Relaxed point defects in Th3Pt3Sb4 (I-43d)

Each is one defect in a periodic cell, named by the atoms that it adds and removes. Nearby atoms may have rearranged, and its site needn't be the most stable one. Unless it was free, the lattice is the bulk crystal's, which may come from another functional.

One interstitial H atom (HPt6Sb8Th6), relaxed in r2SCAN with the lattice free:
21
Lattice="-4.9947 -5.0128 -4.9354 4.9697 -4.9607 -4.9626 4.9426 -4.9891 4.9638" pbc="T T T"
H 1.848 -8.832 -6.55
Th -0.098 -7.485 -6.215
Pt -2.569 -6.257 -4.957
Pt 2.468 -8.69 -4.923
Sb 5.702 -14.12 -4.105
Sb 4.024 -10.824 -4.137
Th 4.913 -7.477 -3.718
Sb 1.564 -6.64 -3.338
Th 1.154 -9.986 -2.492
Pt 6.099 -10.003 -2.478
Th -1.318 -5.037 -2.505
Pt 3.663 -4.983 -2.521
Sb 1.575 -3.353 -1.641
Pt -0.076 -7.509 -1.247
Sb 4.018 -9.136 -0.856
Sb 5.651 -5.937 -0.796
Th 7.37 -8.708 -0.015
Th 2.379 -6.246 -0.009
Pt 4.834 -7.583 1.262
Sb 3.248 -3.371 1.625
Sb 3.322 -6.53 3.297
